Relaxed point defects in Mg2SbN3 (Cmc21)

Each is one defect in a periodic cell, named by the atoms that it adds and removes. Nearby atoms may have rearranged, and its site needn't be the most stable one. Unless it was free, the lattice is the bulk crystal's, which may come from another functional.

One interstitial Sb atom (Mg24N36Sb13, charge +4, atomic moments summing to 0.7 μB), relaxed in r2SCAN+rVV10:
73
Lattice="10.2382 0 0 0 0 -10.6862 5.1191 8.8268 -5.3431" pbc="T T T"
N 8.581 7.7 -14.077
N 11.917 7.823 -13.994
N 5.183 7.929 -13.981
Sb 10.262 6.954 -13.463
Mg 6.894 6.825 -13.346
Mg 13.635 6.904 -13.341
N 8.522 3.927 -11.369
N 10.195 6.886 -11.421
N 5.17 3.862 -11.344
N 6.787 6.927 -11.271
N 13.712 6.963 -11.288
Mg 1.71 1.971 -11.19
N 11.831 4.055 -11.163
N 3.531 0.989 -11.074
Mg 3.461 4.985 -10.908
Sb 10.07 4.959 -10.859
Sb 5.251 1.936 -10.762
Mg 6.879 4.958 -10.714
Sb 5.128 7.786 -10.7
Mg 8.472 7.937 -10.733
Mg 11.985 7.854 -10.688
Mg 8.5 1.99 -10.634
Mg 11.904 4.027 -9.108
Mg 3.395 0.836 -8.896
N 10.162 5.017 -8.805
N 5.169 2.047 -8.711
N 3.508 4.794 -8.665
N 5.125 7.89 -8.658
N 8.605 1.933 -8.559
N 6.855 4.9 -8.636
N 11.935 7.773 -8.624
N 8.631 7.865 -8.627
N 1.663 1.997 -8.542
Sb 5.249 3.988 -8.11
Mg 6.894 6.883 -8.059
Sb 10.269 6.916 -8.11
Mg 6.864 0.944 -8.016
Sb 10.21 1.009 -7.991
Mg 8.549 3.913 -8.023
Mg 13.626 6.796 -7.992
Sb 2.76 2.842 -6.978
N 10.327 6.709 -6.067
N 10.284 0.921 -5.955
N 5.054 3.836 -6.025
N 8.611 3.933 -5.953
N 6.767 6.897 -5.999
N 6.745 1.001 -5.942
N 13.736 6.868 -5.917
N 3.341 1.236 -5.784
N 11.955 3.779 -5.519
Mg 8.544 7.713 -5.473
Mg 8.499 1.953 -5.37
Sb 10.222 4.828 -5.357
Mg 6.886 4.949 -5.38
Mg 12.023 7.858 -5.377
Sb 5.195 1.924 -5.273
Sb 5.144 7.752 -5.337
Mg 3.43 5.027 -5.117
Mg 1.561 1.806 -4.783
N 8.593 1.903 -3.314
N 5.134 2.032 -3.259
N 6.786 4.874 -3.33
N 10.266 4.975 -3.332
N 3.494 4.889 -3.09
N 1.625 1.875 -2.782
Mg 6.897 0.92 -2.69
Mg 8.485 3.876 -2.747
Sb 5.181 3.999 -2.685
Sb 10.111 0.948 -2.576
Mg 11.973 3.957 -2.617
Mg 3.454 0.92 -2.529
N 10.169 0.865 -0.557
N 6.842 0.997 -0.631

N in place of one Mg atom (Mg23N37Sb12, charge +1), loosely relaxed in r2SCAN+rVV10:
72
Lattice="10.2382 0 0 0 0 -10.6862 5.1191 8.8268 -5.3431" pbc="T T T"
N 8.595 7.811 -13.959
N 5.084 7.885 -14.015
N 11.86 7.78 -13.941
Mg 13.605 6.839 -13.364
Sb 10.235 6.869 -13.392
Mg 6.835 6.857 -13.35
N 5.204 3.914 -11.344
N 8.625 3.881 -11.282
N 10.308 6.625 -11.337
N 6.779 6.916 -11.267
N 13.703 6.894 -11.292
N 3.194 1.503 -11.222
N 12.133 3.646 -11.226
Mg 8.444 1.9 -10.668
Sb 5.156 2.029 -10.666
Sb 10.273 4.691 -10.668
Mg 3.517 4.978 -10.668
Mg 6.933 4.959 -10.674
Sb 5.109 7.799 -10.713
Mg 11.99 7.828 -10.675
Mg 8.484 7.874 -10.667
N 2.372 2.465 -10.5
N 2.264 2.368 -9.24
N 5.169 2.072 -8.652
N 10.257 4.927 -8.659
N 5.11 7.897 -8.67
N 8.546 1.864 -8.601
N 3.538 4.921 -8.611
N 6.82 4.872 -8.596
N 11.877 7.77 -8.604
N 8.594 7.864 -8.551
Mg 3.436 0.965 -8.065
Sb 10.294 1.066 -8.097
Mg 6.866 0.912 -7.973
Mg 8.489 3.828 -7.989
Sb 5.163 4.027 -8.004
Mg 12.05 4.018 -8.006
Mg 6.849 6.859 -8.008
Sb 10.228 6.911 -8.037
Mg 13.624 6.868 -7.983
N 10.161 0.878 -6.003
N 3.418 1.028 -5.996
N 5.112 3.853 -5.971
N 11.875 3.92 -5.968
N 10.178 6.773 -5.993
N 6.704 0.98 -5.907
N 8.566 3.936 -5.918
N 6.728 6.907 -5.939
N 13.653 6.852 -5.912
Mg 1.652 1.929 -5.362
Sb 5.07 1.9 -5.375
Sb 10.221 4.805 -5.377
Sb 5.06 7.774 -5.362
Mg 8.458 1.943 -5.34
Mg 3.35 4.903 -5.319
Mg 6.863 4.936 -5.332
Mg 11.941 7.825 -5.33
Mg 8.4 7.856 -5.328
N 1.562 1.882 -3.323
N 8.537 1.892 -3.267
N 5.058 2.035 -3.319
N 6.786 4.867 -3.254
N 10.26 4.923 -3.316
N 3.447 4.837 -3.232
Mg 6.812 0.936 -2.713
Mg 3.272 1.039 -2.688
Sb 10.178 1.003 -2.664
Mg 12.008 3.791 -2.715
Mg 8.492 3.853 -2.691
Sb 5.131 3.993 -2.717
N 10.063 0.831 -0.671
N 6.633 0.965 -0.628

N in place of one Mg atom (Mg23N37Sb12, charge +3), loosely relaxed in r2SCAN+rVV10:
72
Lattice="10.2382 0 0 0 0 -10.6862 5.1191 8.8268 -5.3431" pbc="T T T"
N 5.185 7.918 -14.081
N 8.641 7.787 -13.941
N 11.906 7.804 -13.95
Mg 6.904 6.832 -13.351
Mg 13.632 6.849 -13.382
Sb 10.29 6.865 -13.391
N 5.164 3.894 -11.359
N 8.606 3.901 -11.323
N 10.363 6.627 -11.331
N 6.827 6.915 -11.281
N 13.751 6.943 -11.319
N 3.07 1.45 -10.988
N 12.06 3.436 -11.047
Mg 8.409 1.923 -10.767
Sb 5.174 7.82 -10.765
Mg 3.529 5.006 -10.699
Mg 6.905 4.955 -10.689
Mg 8.533 7.875 -10.664
Mg 12.025 7.857 -10.677
Sb 5.126 2.044 -10.628
Sb 10.192 4.733 -10.615
N 2.178 2.305 -10.368
N 1.844 2.088 -9.05
N 8.58 1.95 -8.684
N 3.495 4.881 -8.659
N 5.128 7.928 -8.728
N 5.149 2.075 -8.63
N 6.791 4.866 -8.619
N 10.236 4.949 -8.623
N 11.895 7.783 -8.61
N 8.612 7.864 -8.553
Sb 10.199 1.008 -8.215
Mg 6.872 6.86 -8.051
Mg 3.466 0.922 -8.03
Mg 6.867 0.932 -7.987
Mg 8.474 3.896 -7.963
Sb 5.136 4.038 -8.001
Mg 12.028 4.008 -7.99
Sb 10.25 6.937 -8.017
Mg 13.627 6.856 -8.029
N 10.305 0.945 -6.18
N 3.461 1.02 -5.976
N 5.109 3.866 -5.97
N 11.895 3.929 -5.961
N 10.202 6.78 -5.979
N 6.765 6.901 -5.981
N 6.757 1.01 -5.927
N 8.585 3.95 -5.91
N 13.67 6.839 -5.936
Sb 5.091 7.751 -5.451
Sb 5.109 1.909 -5.377
Mg 8.503 1.971 -5.363
Sb 10.245 4.815 -5.371
Mg 1.739 1.97 -5.344
Mg 3.353 4.903 -5.295
Mg 6.87 4.933 -5.345
Mg 8.433 7.806 -5.296
Mg 11.955 7.827 -5.342
N 1.59 1.888 -3.296
N 8.557 1.896 -3.289
N 5.062 2.034 -3.319
N 6.783 4.871 -3.268
N 10.293 4.924 -3.31
N 3.444 4.847 -3.188
Mg 6.816 0.945 -2.73
Mg 3.295 1.016 -2.702
Sb 10.192 1.015 -2.671
Mg 12.01 3.795 -2.708
Mg 8.507 3.874 -2.736
Sb 5.14 3.984 -2.73
N 10.046 0.827 -0.678
N 6.575 0.971 -0.635

N in place of one Mg atom (Mg23N37Sb12, charge -1), loosely relaxed in r2SCAN+rVV10:
72
Lattice="10.2382 0 0 0 0 -10.6862 5.1191 8.8268 -5.3431" pbc="T T T"
N 8.539 7.781 -13.952
N 11.852 7.786 -13.952
N 5.057 7.871 -14
Mg 6.8 6.825 -13.354
Sb 10.205 6.899 -13.388
Mg 13.581 6.812 -13.347
N 11.895 4.324 -11.374
N 6.877 1.021 -11.274
N 5.115 3.82 -11.341
N 8.575 3.966 -11.266
N 6.725 6.902 -11.279
N 10.133 6.866 -11.349
N 13.687 6.922 -11.274
Sb 5.207 1.86 -10.731
Mg 6.849 4.929 -10.692
Sb 10.2 4.913 -10.723
Mg 3.407 4.967 -10.685
Sb 5.084 7.803 -10.688
Mg 11.944 7.839 -10.687
Mg 8.422 7.897 -10.705
Mg 8.554 1.984 -10.628
N 2.167 2.245 -10.393
N 2.318 2.342 -9.253
N 5.174 2.021 -8.673
N 10.218 4.99 -8.664
N 8.605 1.887 -8.552
N 3.515 4.906 -8.607
N 6.782 4.857 -8.611
N 8.546 7.799 -8.637
N 11.872 7.788 -8.599
N 5.113 7.913 -8.645
Mg 3.494 0.907 -8.046
Mg 6.9 0.926 -7.998
Sb 10.314 1.039 -8.012
Mg 8.492 3.865 -8.014
Sb 5.14 3.969 -8.047
Mg 11.998 4.078 -8.025
Mg 6.833 6.834 -8.002
Sb 10.198 6.946 -8.033
Mg 13.624 6.866 -7.983
N 3.41 1.059 -5.997
N 5.107 3.83 -6.005
N 11.861 3.911 -5.985
N 10.227 6.75 -5.998
N 10.175 0.896 -5.929
N 6.732 0.996 -5.927
N 8.553 3.944 -5.937
N 13.67 6.837 -5.917
N 6.731 6.871 -5.929
Sb 5.087 1.891 -5.374
Sb 10.211 4.813 -5.384
Sb 5.075 7.766 -5.351
Mg 1.679 1.957 -5.304
Mg 8.469 1.959 -5.333
Mg 3.356 4.886 -5.345
Mg 6.839 4.911 -5.329
Mg 8.464 7.802 -5.335
Mg 11.98 7.858 -5.346
N 8.598 1.913 -3.268
N 5.107 2.006 -3.337
N 3.456 4.828 -3.284
N 6.758 4.834 -3.253
N 10.213 4.956 -3.347
N 1.643 1.911 -3.244
Mg 6.886 0.944 -2.662
Mg 8.483 3.867 -2.659
Sb 5.101 3.951 -2.701
Mg 3.352 0.945 -2.627
Sb 10.237 1.028 -2.63
Mg 11.967 3.882 -2.639
N 3.721 0.81 -0.657
N 10.095 0.822 -0.648

N in place of one Mg atom (Mg23N37Sb12, charge +2, atomic moments summing to 0.7 μB), loosely relaxed in r2SCAN+rVV10:
72
Lattice="10.2382 0 0 0 0 -10.6862 5.1191 8.8268 -5.3431" pbc="T T T"
N 8.613 7.803 -13.953
N 5.115 7.884 -14.037
N 11.878 7.786 -13.947
Mg 6.869 6.838 -13.351
Mg 13.604 6.825 -13.368
Sb 10.256 6.862 -13.392
N 5.205 3.913 -11.349
N 8.635 3.888 -11.288
N 10.336 6.621 -11.34
N 6.802 6.914 -11.277
N 13.72 6.908 -11.302
N 3.151 1.511 -11.161
N 12.13 3.584 -11.176
Mg 8.432 1.906 -10.724
Sb 5.142 2.037 -10.662
Sb 10.27 4.702 -10.652
Mg 3.523 4.979 -10.685
Mg 6.936 4.955 -10.679
Sb 5.137 7.781 -10.717
Mg 12 7.835 -10.674
Mg 8.503 7.876 -10.668
N 2.319 2.427 -10.455
N 2.13 2.29 -9.194
N 5.165 2.079 -8.651
N 5.117 7.904 -8.685
N 8.533 1.895 -8.638
N 3.532 4.912 -8.632
N 6.814 4.876 -8.603
N 10.254 4.936 -8.649
N 11.884 7.772 -8.605
N 8.6 7.867 -8.555
Mg 3.469 0.952 -8.06
Sb 10.185 0.997 -8.105
Mg 6.84 0.914 -7.98
Mg 8.487 3.867 -7.986
Sb 5.158 4.034 -8.003
Mg 12.05 4.033 -8.007
Mg 6.863 6.859 -8.018
Sb 10.233 6.92 -8.031
Mg 13.625 6.863 -7.999
N 10.205 0.891 -6.051
N 3.433 1.024 -5.997
N 5.117 3.856 -5.972
N 11.884 3.918 -5.975
N 10.186 6.77 -5.989
N 6.724 0.989 -5.917
N 8.578 3.933 -5.924
N 13.658 6.843 -5.919
N 6.744 6.902 -5.948
Mg 1.686 1.944 -5.359
Sb 5.083 1.903 -5.377
Sb 10.234 4.804 -5.378
Sb 5.07 7.762 -5.407
Mg 8.462 1.96 -5.332
Mg 3.354 4.896 -5.314
Mg 6.871 4.928 -5.337
Mg 8.418 7.827 -5.314
Mg 11.942 7.823 -5.338
N 1.571 1.881 -3.319
N 8.545 1.89 -3.268
N 5.06 2.031 -3.322
N 6.793 4.863 -3.262
N 10.277 4.919 -3.318
N 3.452 4.834 -3.223
Mg 6.811 0.936 -2.716
Mg 3.28 1.035 -2.693
Sb 10.188 1.006 -2.665
Mg 12.016 3.785 -2.71
Mg 8.504 3.857 -2.698
Sb 5.141 3.985 -2.72
N 10.055 0.827 -0.673
N 6.614 0.967 -0.629

Mg in place of one N atom (Mg25N35Sb12, charge +1), loosely relaxed in r2SCAN+rVV10:
72
Lattice="10.2382 0 0 0 0 -10.6862 5.1191 8.8268 -5.3431" pbc="T T T"
N 5.161 7.97 -14
N 8.642 7.823 -13.91
N 11.975 7.872 -13.926
Mg 13.732 6.683 -13.579
Mg 6.864 6.867 -13.305
Sb 10.3 6.963 -13.341
N 5.106 3.923 -11.398
N 13.675 7.106 -11.397
N 11.927 4.034 -11.297
N 10.259 6.815 -11.299
N 8.6 3.998 -11.234
N 6.699 6.913 -11.231
N 6.7 1.066 -11.089
Mg 1.737 2.02 -10.785
Sb 4.955 2.004 -10.822
Mg 8.585 2.012 -10.735
Sb 10.261 4.862 -10.691
Mg 6.862 4.959 -10.651
Mg 3.398 5.081 -10.739
Mg 8.462 7.833 -10.698
Sb 5.14 7.989 -10.592
Mg 11.933 7.784 -10.415
Mg 6.728 1.089 -8.944
N 1.76 2.005 -8.778
N 5 2.105 -8.777
N 8.588 1.774 -8.598
N 6.815 4.813 -8.577
N 3.496 4.934 -8.637
N 10.243 4.949 -8.645
N 8.584 7.771 -8.628
N 5.102 7.807 -8.477
N 11.886 7.774 -8.381
Mg 12.03 3.926 -8.074
Sb 5.12 4.003 -8.07
Mg 3.383 0.986 -8.037
Sb 10.438 1.15 -7.953
Mg 8.505 3.789 -7.991
Mg 6.874 6.801 -7.982
Sb 10.188 6.876 -7.984
Mg 13.634 6.815 -7.86
Mg 8.029 0.059 -7.125
N 5.164 3.798 -6.022
N 11.897 3.954 -5.976
N 3.498 1.001 -5.943
N 8.618 3.93 -5.898
N 10.209 6.766 -5.949
N 6.808 6.903 -5.908
N 6.844 0.932 -5.762
N 13.743 6.866 -5.786
Sb 5.162 1.862 -5.386
Mg 3.414 4.861 -5.374
Mg 6.889 4.946 -5.355
Mg 11.979 7.802 -5.417
Mg 1.836 2.025 -5.326
Sb 10.264 4.833 -5.339
Sb 5.174 7.813 -5.333
Mg 8.496 7.873 -5.301
Mg 8.342 2.125 -5.067
N 1.613 1.905 -3.297
N 5.16 2.001 -3.329
N 3.485 4.737 -3.324
N 6.816 4.871 -3.275
N 10.297 5.014 -3.299
N 8.585 1.931 -3.082
Mg 3.361 0.923 -2.754
Sb 5.172 3.96 -2.752
Sb 10.246 0.954 -2.679
Mg 11.99 3.876 -2.665
Mg 8.539 3.952 -2.601
Mg 6.852 0.944 -2.541
N 10.258 0.911 -0.655
N 3.414 0.988 -0.702

Mg in place of one N atom (Mg25N35Sb12, charge +3), loosely relaxed in r2SCAN+rVV10:
72
Lattice="10.2382 0 0 0 0 -10.6862 5.1191 8.8268 -5.3431" pbc="T T T"
N 11.87 7.788 -13.966
N 5.153 7.974 -14.023
N 8.602 7.749 -13.914
Mg 6.858 6.816 -13.362
Mg 13.634 6.933 -13.361
Sb 10.259 6.877 -13.342
Mg 1.559 1.86 -11.626
N 5.124 3.828 -11.31
N 10.271 6.733 -11.298
N 6.781 6.872 -11.292
N 13.69 7.006 -11.303
N 8.609 3.915 -11.239
N 3.388 1.159 -11.108
N 11.938 3.845 -11.15
Mg 3.413 5.069 -10.893
Sb 5.21 1.877 -10.75
Sb 5.148 7.807 -10.787
Sb 10.245 4.799 -10.656
Mg 6.876 4.915 -10.673
Mg 11.962 7.882 -10.659
Mg 8.511 1.951 -10.625
Mg 8.487 7.805 -10.636
Mg 2.877 2.83 -9.675
N 4.943 2.052 -8.699
N 3.369 4.655 -8.697
N 5.094 7.838 -8.737
N 6.732 4.849 -8.594
N 10.209 4.975 -8.621
N 8.56 7.794 -8.569
N 11.875 7.763 -8.58
N 8.641 1.906 -8.55
Sb 10.399 1.132 -8.08
Mg 13.609 6.787 -8.068
Mg 6.904 0.914 -8.01
Mg 8.473 3.889 -7.995
Sb 5.118 3.975 -7.983
Mg 6.84 6.832 -7.99
Sb 10.205 6.93 -8.003
Mg 3.598 0.729 -7.779
Mg 11.891 4.292 -7.672
N 10.284 0.934 -6.002
N 6.704 1.012 -5.963
N 5.069 3.856 -5.953
N 10.207 6.791 -5.961
N 13.705 6.816 -5.969
N 8.543 3.972 -5.932
N 6.768 6.921 -5.923
N 3.428 1.015 -5.8
N 11.852 3.965 -5.717
Mg 8.469 1.972 -5.449
Sb 5.09 7.752 -5.371
Mg 11.988 7.794 -5.352
Sb 5.111 1.916 -5.314
Mg 6.844 4.94 -5.322
Sb 10.141 4.86 -5.282
Mg 8.462 7.894 -5.29
Mg 1.705 1.972 -5.19
Mg 3.374 4.928 -5.199
N 8.498 1.916 -3.367
N 5.096 2.028 -3.273
N 6.775 4.844 -3.251
N 10.198 4.945 -3.253
N 3.474 4.9 -3.128
N 1.564 1.869 -3.047
Sb 10.051 0.92 -2.799
Mg 3.4 0.92 -2.724
Mg 6.842 0.923 -2.691
Mg 11.959 3.947 -2.731
Sb 5.139 3.981 -2.67
Mg 8.469 3.858 -2.636
N 10.082 0.82 -0.749
N 6.81 0.958 -0.598

Mg in place of one N atom (Mg25N35Sb12, charge +5), loosely relaxed in r2SCAN+rVV10:
72
Lattice="10.2382 0 0 0 0 -10.6862 5.1191 8.8268 -5.3431" pbc="T T T"
N 5.171 7.913 -14.062
N 8.644 7.818 -13.899
N 11.981 7.938 -13.913
Mg 13.669 6.738 -13.641
Mg 6.906 6.854 -13.392
Sb 10.319 6.987 -13.342
Mg 8.468 2.056 -11.352
N 5.114 3.94 -11.39
N 13.633 7.146 -11.406
N 8.599 4.041 -11.276
N 11.88 3.979 -11.278
N 10.291 6.808 -11.303
N 6.759 6.916 -11.283
N 6.702 1.071 -11.131
Mg 1.816 2.035 -10.769
Sb 4.966 2.011 -10.821
Mg 3.342 4.933 -10.756
Sb 10.247 4.868 -10.676
Mg 8.545 7.858 -10.69
Mg 6.892 4.86 -10.628
Sb 5.106 7.492 -10.53
Mg 11.859 7.764 -10.324
Mg 6.814 1.128 -9.045
N 5.036 2.09 -8.776
N 3.527 4.938 -8.688
Sb 10.3 1.081 -8.624
N 1.739 1.98 -8.629
N 6.826 4.812 -8.575
N 10.226 4.925 -8.636
N 8.6 7.774 -8.641
N 5.105 7.872 -8.556
N 11.875 7.728 -8.324
N 8.558 1.745 -8.147
Sb 5.132 3.984 -8.067
Mg 3.441 0.952 -8.004
Mg 12.017 3.977 -8.039
Mg 6.953 6.78 -7.987
Sb 10.169 6.848 -7.951
Mg 8.524 3.838 -7.886
Mg 13.589 6.778 -7.861
Mg 7.862 0.121 -7.007
N 5.169 3.804 -6.023
N 11.917 4.001 -5.976
N 6.85 6.894 -5.95
N 3.522 1 -5.941
N 10.198 6.774 -5.929
N 8.638 3.957 -5.818
N 13.724 6.85 -5.82
N 6.856 0.922 -5.506
Mg 11.957 7.814 -5.471
Mg 6.889 4.94 -5.369
Sb 5.182 7.689 -5.427
Sb 5.156 1.883 -5.347
Mg 1.994 2.146 -5.313
Mg 3.425 4.859 -5.348
Sb 10.29 4.86 -5.309
Mg 8.524 7.881 -5.29
Mg 8.225 2.257 -4.9
N 1.637 1.91 -3.326
N 5.115 2.042 -3.304
N 3.473 4.786 -3.29
N 6.795 4.885 -3.302
N 10.34 5.048 -3.283
N 8.585 1.962 -2.901
Mg 3.385 0.914 -2.739
Sb 10.296 1.025 -2.657
Mg 11.991 3.906 -2.651
Sb 5.158 3.989 -2.744
Mg 6.765 0.901 -2.633
Mg 8.562 4.104 -2.64
N 3.421 0.991 -0.684
N 10.263 0.883 -0.55

Mg in place of one N atom (Mg25N35Sb12, charge +4, atomic moments summing to 0.6 μB), loosely relaxed in r2SCAN+rVV10:
72
Lattice="10.2382 0 0 0 0 -10.6862 5.1191 8.8268 -5.3431" pbc="T T T"
N 5.177 7.889 -14.059
N 8.643 7.813 -13.908
N 11.982 7.92 -13.929
Mg 13.677 6.722 -13.58
Mg 6.914 6.843 -13.345
Sb 10.319 6.981 -13.344
N 5.111 3.938 -11.39
N 13.653 7.136 -11.385
Mg 8.469 2.056 -11.345
N 8.591 4.049 -11.27
N 11.915 4.012 -11.257
N 10.288 6.81 -11.303
N 6.745 6.917 -11.253
N 6.699 1.066 -11.139
Mg 1.806 2.048 -10.761
Sb 4.964 2.013 -10.821
Sb 10.251 4.866 -10.68
Mg 3.392 5.029 -10.725
Mg 8.533 7.844 -10.689
Sb 5.147 7.87 -10.679
Mg 6.866 4.909 -10.63
Mg 11.886 7.742 -10.329
Mg 6.813 1.108 -9.053
N 5.041 2.078 -8.774
Sb 10.303 1.053 -8.564
N 1.732 1.971 -8.626
N 6.826 4.795 -8.574
N 3.506 4.9 -8.646
N 10.22 4.918 -8.635
N 8.599 7.774 -8.634
N 5.105 7.892 -8.606
N 11.873 7.718 -8.323
N 8.548 1.732 -8.16
Sb 5.129 3.975 -8.061
Mg 3.441 0.948 -8.002
Mg 12.011 3.965 -8.026
Mg 6.903 6.792 -8.05
Sb 10.166 6.841 -7.953
Mg 8.516 3.829 -7.89
Mg 13.632 6.79 -7.92
Mg 7.85 0.1 -6.999
N 5.172 3.795 -6.016
N 11.906 3.969 -5.961
N 6.842 6.888 -5.984
N 3.516 0.995 -5.935
N 10.198 6.762 -5.928
N 13.733 6.848 -5.859
N 8.634 3.942 -5.815
N 6.846 0.914 -5.499
Mg 11.968 7.801 -5.487
Mg 3.418 4.858 -5.368
Mg 6.89 4.938 -5.371
Sb 5.182 7.688 -5.427
Sb 5.151 1.878 -5.338
Mg 1.949 2.099 -5.297
Sb 10.286 4.847 -5.304
Mg 8.513 7.869 -5.299
Mg 8.273 2.21 -4.921
N 1.639 1.922 -3.289
N 5.111 2.039 -3.295
N 3.475 4.785 -3.311
N 6.794 4.888 -3.3
N 10.336 5.04 -3.277
N 8.59 1.96 -2.9
Mg 3.378 0.913 -2.725
Sb 5.155 3.992 -2.743
Mg 6.772 0.899 -2.646
Sb 10.298 1.001 -2.647
Mg 12.003 3.907 -2.636
Mg 8.555 4.084 -2.643
N 3.414 0.99 -0.669
N 10.262 0.883 -0.541

Sb in place of one Mg atom (Mg23N36Sb13, charge +1), loosely relaxed in r2SCAN+rVV10:
72
Lattice="10.2382 0 0 0 0 -10.6862 5.1191 8.8268 -5.3431" pbc="T T T"
N 8.612 7.838 -13.962
N 11.912 7.815 -13.962
N 5.135 7.923 -14.042
Mg 13.62 6.824 -13.379
Mg 6.89 6.853 -13.379
Sb 10.261 6.941 -13.402
N 6.744 1.011 -11.284
N 3.505 1.099 -11.255
N 5.161 3.881 -11.333
N 8.636 3.956 -11.286
N 10.266 6.809 -11.349
N 6.812 6.915 -11.306
N 13.725 6.921 -11.315
N 11.97 4.048 -11.248
Sb 5.148 7.775 -10.753
Sb 1.687 1.977 -10.728
Sb 5.188 1.969 -10.669
Mg 8.432 1.987 -10.679
Sb 10.237 4.898 -10.695
Mg 3.468 4.989 -10.667
Mg 6.904 4.95 -10.696
Mg 8.515 7.881 -10.673
Mg 12.017 7.881 -10.683
N 10.27 4.985 -8.664
N 5.12 7.88 -8.728
N 8.62 1.943 -8.609
N 1.711 1.957 -8.571
N 5.147 2.051 -8.641
N 3.493 4.851 -8.61
N 6.793 4.87 -8.62
N 8.607 7.814 -8.589
N 11.916 7.808 -8.604
Mg 6.89 0.953 -8.013
Sb 10.238 1.017 -8.046
Mg 8.515 3.921 -8.012
Sb 5.149 4.001 -8.018
Mg 12.015 3.951 -7.953
Mg 13.62 6.822 -7.998
Mg 6.871 6.851 -8.027
Sb 10.263 6.939 -8.033
Mg 3.441 0.957 -7.95
N 10.268 0.909 -6.022
N 6.781 1.017 -5.952
N 5.142 3.849 -5.981
N 8.587 3.997 -5.95
N 10.238 6.803 -5.993
N 3.476 1.039 -5.886
N 11.868 3.923 -5.901
N 13.651 6.748 -5.914
N 6.756 6.936 -5.949
Sb 5.151 1.907 -5.356
Mg 8.496 2.012 -5.395
Sb 10.236 4.856 -5.363
Sb 5.033 7.698 -5.405
Mg 12.004 7.855 -5.356
Mg 1.736 1.968 -5.287
Mg 3.369 4.836 -5.305
Mg 6.873 4.948 -5.341
Mg 8.493 7.865 -5.346
N 5.132 2.033 -3.312
N 8.561 1.957 -3.349
N 6.787 4.877 -3.263
N 10.251 4.99 -3.317
N 1.603 1.891 -3.184
N 3.479 4.831 -3.238
Sb 10.138 0.981 -2.754
Mg 3.384 0.965 -2.707
Mg 6.885 0.963 -2.673
Mg 8.51 3.902 -2.691
Mg 11.978 3.902 -2.7
Sb 5.149 3.98 -2.697
N 9.714 0.648 -0.838
